Relaxed structures: Pnma NdGaO3(100) on Pm-3m LaAlO3(110)

1 cell of NdGaO3(100) on 2 of LaAlO3(110), with [001] along [1-10]; the film is strained by −1.6% and −2.1% in the plane and +1.4% along its normal. The learned potential PET-MAD placed the film on the substrate, for up to three pairs of terminations. DFT then relaxed up to 6 Å on each side of the interface, with the rest of the substrate held and the rest of the film rigid, and the same atoms of each slab alone.

The interface (14 Al, 14 Ga, 14 La, 14 Nd and 84 O atoms), relaxed in r2SCAN+rVV10:
140
Lattice="0 5.3384 0 -7.5497 0 0 0 0 51.2" pbc="T T F"
O -5.662 4.324 6.809
O -1.887 4.324 6.809
O -7.549 2.528 7.71
O -3.774 2.528 7.71
La -3.774 5.275 7.774
La 0.001 5.275 7.774
Al -5.661 2.824 7.883
Al -1.886 2.824 7.883
O -5.661 1.278 9.018
O -1.886 1.278 9.018
O -5.662 3.895 9.335
O -1.887 3.895 9.335
Al -5.661 0.003 10.493
O -3.775 0.019 10.494
Al -1.887 0.003 10.493
O 0 0.019 10.494
La -3.777 2.647 10.519
La -0.002 2.647 10.519
O -5.662 1.38 11.787
O -1.887 1.38 11.787
O -5.66 4.064 11.902
O -1.885 4.064 11.902
La -3.775 0 13.17
La 0 0 13.17
Al -5.662 2.669 13.17
O -3.775 2.669 13.17
Al -1.887 2.669 13.17
O 0 2.669 13.17
O -5.662 1.335 14.504
O -1.887 1.335 14.504
O -5.662 4.004 14.504
O -1.887 4.004 14.504
Al -5.662 0 15.839
O -3.775 0 15.839
Al -1.887 0 15.839
O 0 0 15.839
La -3.775 2.669 15.839
La 0 2.669 15.839
O -5.662 1.335 17.173
O -1.887 1.335 17.173
O -5.662 4.004 17.173
O -1.887 4.004 17.173
La -3.775 0 18.508
La 0 0 18.508
Al -5.662 2.669 18.508
O -3.775 2.669 18.508
Al -1.887 2.669 18.508
O 0 2.669 18.508
O -5.612 4.026 19.823
O -1.937 4.025 19.823
O -5.708 1.351 19.867
O -1.842 1.351 19.867
O -3.775 0.129 21.188
La -3.775 2.673 21.164
La 0 2.671 21.19
O 0 5.217 21.174
Al -5.672 5.333 21.183
Al -1.877 5.333 21.183
O -5.538 3.957 22.468
O -2.012 3.957 22.468
O -5.796 1.295 22.574
O -1.754 1.295 22.574
O 0 2.905 23.839
La -3.775 5.335 23.794
La 0 0.01 23.907
O -3.775 2.436 23.862
Al -5.684 2.682 23.858
Al -1.865 2.683 23.859
O -5.417 4.07 25.093
O -2.133 4.072 25.093
O -5.883 1.466 25.312
O -1.668 1.466 25.312
Nd -3.774 2.702 26.388
O 0 4.945 26.487
O -3.775 0.36 26.628
Ga -5.682 5.315 26.584
Ga -1.869 5.316 26.585
Nd 0 2.602 26.728
O -5.352 3.815 27.79
O -2.196 3.816 27.788
O -5.974 1.153 28.136
O -1.579 1.154 28.136
Nd -3.781 5.272 29.108
O -7.545 3.074 29.241
Ga -5.666 2.668 29.346
Ga -1.881 2.675 29.346
O -3.774 2.258 29.426
Nd -0.005 0.06 29.586
O -5.369 4.193 30.538
O -2.191 4.215 30.521
O -5.902 1.512 30.951
O -1.618 1.564 30.951
Nd -3.773 2.72 31.88
O -0.03 5.005 32.027
Ga -5.662 0.005 32.127
Ga -1.887 0.004 32.128
O -3.744 0.338 32.225
Nd -0.001 2.624 32.372
O -5.421 3.832 33.299
O -2.154 3.78 33.3
O -5.931 1.111 33.743
O -1.648 1.164 33.743
Nd -3.776 5.292 34.673
O -7.52 3.007 34.818
Ga -5.662 2.674 34.916
Ga -1.888 2.673 34.917
O -3.805 2.335 35.015
Nd -7.549 0.053 35.163
O -5.391 4.233 36.094
O -2.128 4.182 36.092
O -5.902 1.512 36.532
O -1.618 1.564 36.532
Nd -3.773 2.72 37.461
O -0.03 5.005 37.608
Ga -5.662 0.005 37.708
Ga -1.887 0.004 37.709
O -3.744 0.338 37.806
Nd -0.001 2.624 37.953
O -5.421 3.832 38.88
O -2.154 3.78 38.881
O -1.612 1.136 39.33
O -5.926 1.156 39.312
Nd -3.773 5.299 40.278
Ga -5.654 2.662 40.539
Ga -1.9 2.657 40.536
O -0.001 2.986 40.521
O -3.779 2.353 40.578
Nd -7.546 0.097 40.795
O -5.437 4.219 41.674
O -2.107 4.218 41.672
O -5.873 1.486 42.177
O -1.68 1.486 42.182
Nd -3.776 2.701 43.201
Ga -5.602 5.187 43.32
Ga -1.949 5.188 43.318
O 0 5.325 43.521
O -3.777 0.365 43.59
Nd -0.002 2.679 43.625
O -5.587 3.603 44.358
O -1.967 3.607 44.36

The strained slab of Pnma NdGaO3(100) alone (14 Ga, 14 Nd and 42 O atoms), relaxed in r2SCAN+rVV10:
70
Lattice="0 5.3384 0 -7.5497 0 0 0 0 32" pbc="T T F"
O -5.778 1.712 6.641
O -1.772 1.709 6.642
Nd -3.775 2.612 7.283
O 0 4.882 7.393
O -3.776 0.135 7.524
Ga -5.749 0.127 7.655
Ga -1.802 0.127 7.657
Nd -0.001 2.613 7.834
O -5.379 3.802 8.729
O -2.17 3.803 8.727
O -5.957 1.069 9.31
O -1.599 1.072 9.311
Nd -3.78 5.21 10.082
O -7.546 3.056 10.323
O -3.775 2.25 10.438
Ga -5.66 2.657 10.393
Ga -1.889 2.664 10.395
Nd -0.005 0.039 10.723
O -5.357 4.174 11.591
O -2.204 4.194 11.573
O -5.903 1.502 12.03
O -1.619 1.554 12.03
Nd -3.775 2.71 12.96
O -0.032 4.994 13.107
Ga -5.664 5.332 13.207
Ga -1.888 5.331 13.207
O -3.745 0.327 13.305
Nd -0.002 2.613 13.451
O -5.422 3.821 14.378
O -2.155 3.77 14.38
O -5.932 1.1 14.822
O -1.649 1.153 14.823
Nd -3.778 5.282 15.752
O -7.521 2.996 15.897
Ga -5.663 2.663 15.995
Ga -1.889 2.662 15.996
O -3.807 2.325 16.094
Nd 0 0.042 16.243
O -5.392 4.222 17.173
O -2.129 4.171 17.172
O -5.903 1.502 17.611
O -1.619 1.554 17.611
Nd -3.775 2.71 18.541
O -0.032 4.994 18.688
Ga -5.664 5.332 18.788
Ga -1.888 5.331 18.788
O -3.745 0.327 18.886
Nd -0.002 2.613 19.032
O -5.422 3.821 19.959
O -2.155 3.77 19.96
O -5.928 1.145 20.391
O -1.613 1.126 20.41
Nd -3.774 5.288 21.358
Ga -1.901 2.646 21.616
Ga -5.655 2.651 21.619
O -0.002 2.975 21.6
O -3.78 2.342 21.657
Nd -7.548 0.087 21.874
O -5.439 4.208 22.754
O -2.108 4.207 22.752
O -5.874 1.476 23.257
O -1.681 1.476 23.262
Nd -3.777 2.691 24.281
Ga -5.603 5.176 24.399
Ga -1.95 5.177 24.398
O -0.001 5.315 24.6
O -3.778 0.354 24.669
Nd -0.003 2.668 24.705
O -5.588 3.593 25.437
O -1.968 3.596 25.439

The interface (14 Al, 14 Ga, 14 La, 14 Nd and 84 O atoms), relaxed in r2SCAN+rVV10:
140
Lattice="0 5.3384 0 -7.5497 0 0 0 0 51.2" pbc="T T F"
O -5.662 4.324 6.777
O -1.887 4.324 6.777
O -7.549 2.528 7.677
O -3.774 2.528 7.677
La -3.774 5.275 7.742
La 0.001 5.275 7.742
Al -5.661 2.824 7.851
Al -1.886 2.824 7.851
O -5.661 1.278 8.986
O -1.886 1.278 8.986
O -5.662 3.895 9.303
O -1.887 3.895 9.303
Al -5.661 0.003 10.46
O -3.775 0.019 10.461
Al -1.887 0.003 10.46
O 0 0.019 10.461
La -3.777 2.647 10.487
La -0.002 2.647 10.487
O -5.662 1.38 11.755
O -1.887 1.38 11.755
O -5.66 4.064 11.869
O -1.885 4.064 11.869
La -3.775 0 13.137
La 0 0 13.137
Al -5.662 2.669 13.137
O -3.775 2.669 13.137
Al -1.887 2.669 13.137
O 0 2.669 13.137
O -5.662 1.335 14.472
O -1.887 1.335 14.472
O -5.662 4.004 14.472
O -1.887 4.004 14.472
Al -5.662 0 15.806
O -3.775 0 15.806
Al -1.887 0 15.806
O 0 0 15.806
La -3.775 2.669 15.806
La 0 2.669 15.806
O -5.662 1.335 17.141
O -1.887 1.335 17.141
O -5.662 4.004 17.141
O -1.887 4.004 17.141
La -3.775 0 18.475
La 0 0 18.475
Al -5.662 2.669 18.475
O -3.775 2.669 18.475
Al -1.887 2.669 18.475
O 0 2.669 18.475
O -5.712 1.31 19.789
O -1.838 1.312 19.79
O -5.615 3.984 19.836
O -1.934 3.986 19.834
O -3.775 0.119 21.142
La 0 2.664 21.132
Al -5.652 0.003 21.151
Al -1.897 0.003 21.151
La -3.775 2.665 21.158
O 0 5.207 21.154
O -5.788 1.381 22.432
O -1.762 1.378 22.435
O -5.53 4.042 22.543
O -2.02 4.039 22.541
La 0 0 23.76
O -3.775 2.429 23.803
Al -5.64 2.652 23.826
Al -1.909 2.652 23.826
O 0.001 2.898 23.831
La -3.775 5.323 23.875
O -5.906 1.26 25.058
O -1.643 1.264 25.061
O -5.441 3.865 25.281
O -2.108 3.868 25.278
Nd -7.548 2.631 26.355
O -3.774 0.387 26.456
Ga -5.642 0.016 26.552
Ga -1.906 0.017 26.552
O 0.001 4.973 26.595
Nd -3.774 2.73 26.697
O -5.97 1.518 27.754
O -1.574 1.517 27.758
O -5.353 4.178 28.105
O -2.197 4.178 28.104
Nd -0.004 0.059 29.076
O -3.769 2.258 29.208
Ga -5.655 2.656 29.314
Ga -1.89 2.663 29.314
O -7.548 3.073 29.394
Nd -3.778 5.271 29.554
O -5.963 1.117 30.488
O -1.593 1.138 30.506
O -5.391 3.767 30.918
O -2.125 3.819 30.919
Nd -7.546 2.611 31.848
O -3.804 0.326 31.995
Ga -5.66 5.327 32.096
Ga -1.886 5.327 32.095
O -7.517 4.993 32.193
Nd -3.774 2.707 32.34
O -1.645 1.5 33.267
O -5.927 1.551 33.268
O -5.421 4.167 33.711
O -2.154 4.221 33.711
Nd 0 0.039 34.641
O -3.744 2.324 34.785
Ga -5.661 2.658 34.885
Ga -1.885 2.658 34.884
O -0.029 2.996 34.983
Nd -3.772 5.278 35.131
O -5.901 1.149 36.06
O -1.615 1.099 36.062
O -5.391 3.767 36.499
O -2.125 3.819 36.5
Nd -7.546 2.611 37.429
O -3.804 0.326 37.576
Ga -5.66 5.327 37.677
Ga -1.886 5.327 37.676
O -7.517 4.993 37.774
Nd -3.774 2.707 37.921
O -1.645 1.5 38.848
O -5.927 1.551 38.849
O -5.393 4.171 39.205
O -2.131 4.192 39.298
Nd -7.497 0.025 40.353
O -3.783 2.387 40.474
Ga -5.705 2.668 40.468
Ga -1.88 2.659 40.465
O -0.035 2.97 40.56
Nd -3.79 5.289 40.669
O -1.729 1.119 41.608
O -5.513 4.047 41.77
O -5.84 1.326 41.914
O -2.101 3.874 42.213
Nd -0.057 2.622 43.232
Ga -1.902 0.17 43.28
Nd -3.867 2.582 43.323
O -3.887 0.128 43.447
Ga -5.719 5.018 43.358
O -0.023 5.205 43.459
O -1.891 1.744 44.305
O -5.698 3.408 44.39

The strained slab of Pnma NdGaO3(100) alone (14 Ga, 14 Nd and 42 O atoms), relaxed in r2SCAN+rVV10:
70
Lattice="0 5.3384 0 -7.5497 0 0 0 0 33.6" pbc="T T F"
O -5.61 1.963 7.397
O -1.88 3.58 7.485
O -3.727 0.208 8.322
Ga -5.587 0.336 8.376
O -7.405 5.14 8.354
Nd -7.424 2.772 8.47
Ga -1.867 5.16 8.463
Nd -3.684 2.695 8.569
O -1.601 1.468 9.503
O -5.396 4.006 9.835
O -5.876 1.287 9.958
O -2.093 4.233 10.147
Nd -7.549 0.044 11.027
O -3.724 2.268 11.132
Ga -1.882 2.663 11.246
O -7.533 3.016 11.233
Ga -5.612 2.642 11.251
Nd -3.834 5.275 11.399
O -1.588 1.137 12.399
O -5.976 1.15 12.493
O -5.391 3.768 12.835
O -2.125 3.82 12.835
Nd -7.546 2.612 13.764
O -3.804 0.328 13.911
Ga -5.66 5.329 14.012
Ga -1.886 5.328 14.011
O -7.517 4.995 14.109
Nd -3.774 2.708 14.256
O -1.645 1.501 15.183
O -5.927 1.552 15.184
O -5.421 4.168 15.627
O -2.154 4.222 15.627
Nd 0 0.04 16.557
O -3.744 2.325 16.701
Ga -5.661 2.659 16.801
Ga -1.885 2.659 16.8
O -0.029 2.997 16.899
Nd -3.772 5.279 17.047
O -1.614 1.1 17.978
O -5.901 1.15 17.976
O -5.391 3.768 18.416
O -2.125 3.82 18.416
Nd -7.546 2.612 19.345
O -3.804 0.328 19.492
Ga -5.66 5.329 19.593
Ga -1.886 5.328 19.592
O -7.517 4.995 19.69
Nd -3.774 2.708 19.837
O -1.645 1.501 20.764
O -5.927 1.552 20.765
O -5.393 4.172 21.121
O -2.131 4.193 21.215
Nd -7.497 0.027 22.27
O -3.783 2.388 22.39
Ga -5.704 2.669 22.384
Ga -1.88 2.66 22.381
O -0.035 2.971 22.477
Nd -3.79 5.29 22.585
O -1.729 1.12 23.525
O -5.513 4.048 23.686
O -5.84 1.327 23.83
O -2.101 3.876 24.129
Nd -0.057 2.624 25.148
Ga -1.902 0.171 25.196
Nd -3.867 2.583 25.239
Ga -5.719 5.019 25.274
O -3.886 0.129 25.364
O -0.023 5.206 25.375
O -1.891 1.745 26.222
O -5.698 3.409 26.306
